Relaxed crystal structures

LaAuO2 (R-3m), relaxed in r2SCAN:
{"group": "R-3m", "cell": {"a": 3.882, "c": 17.834}, "sites": [["Au", "3a", 0, 0, 0], ["La", "3b", 0, 0, 0.5], ["O", "6c", 0, 0, 0.1122]]}

LaB3O6 (R3), relaxed in HSEsol:
{"group": "R3", "cell": {"a": 6.883, "c": 6.21}, "sites": [["La", "3a", 0, 0, 0], ["B", "9b", 0.5195, 0.6309, 0.1153], ["O", "9b", 0.6959, 0.595, 0.0159], ["O", "9b", 0.2981, 0.4547, 0.048]]}

LaB3O6 (P63), relaxed in r2SCAN:
{"group": "P6_3", "cell": {"a": 7.156, "c": 4.082}, "sites": [["La", "2b", "2/3", "1/3", 0], ["B", "6c", 0.174, 0.2375, 0.0704], ["O", "6c", 0.3299, 0.437, -0.0156], ["O", "6c", 0.2119, 0.0562, -0.0602]]}

LaB3O6 (P21/c), relaxed in r2SCAN:
{"group": "P2_1/c", "cell": {"a": 4.242, "b": 11.734, "c": 7.313, "beta": 91.14}, "sites": [["La", "4e", 0.2194, 0.1241, 0.3815], ["B", "4e", 0.1956, 0.0937, 0.874], ["B", "4e", 0.3112, 0.6218, 0.4273], ["B", "4e", 0.3233, 0.666, 0.7886], ["O", "4e", 0.153, 0.6275, 0.6103], ["O", "4e", 0.2066, 0.524, 0.3191], ["O", "4e", 0.2205, 0.7159, 0.3078], ["O", "4e", 0.2501, 0.5904, 0.9366], ["O", "4e", 0.333, 0.1679, 0.7367], ["O", "4e", 0.3495, 0.1206, 0.0463]]}

LaB3O6 (C2), relaxed in r2SCAN:
{"group": "C2", "cell": {"a": 7.533, "b": 4.223, "c": 6.549, "beta": 101.35}, "sites": [["La", "2b", 0, 0.75, 0.5], ["B", "2a", 0, 0.2944, 0], ["B", "4c", 0.7531, 0.6656, 0.8114], ["O", "4c", 0.7039, 0.8322, 0.6299], ["O", "4c", 0.9132, 0.4988, 0.8253], ["O", "4c", 0.1332, 1.0881, 0.9346]]}
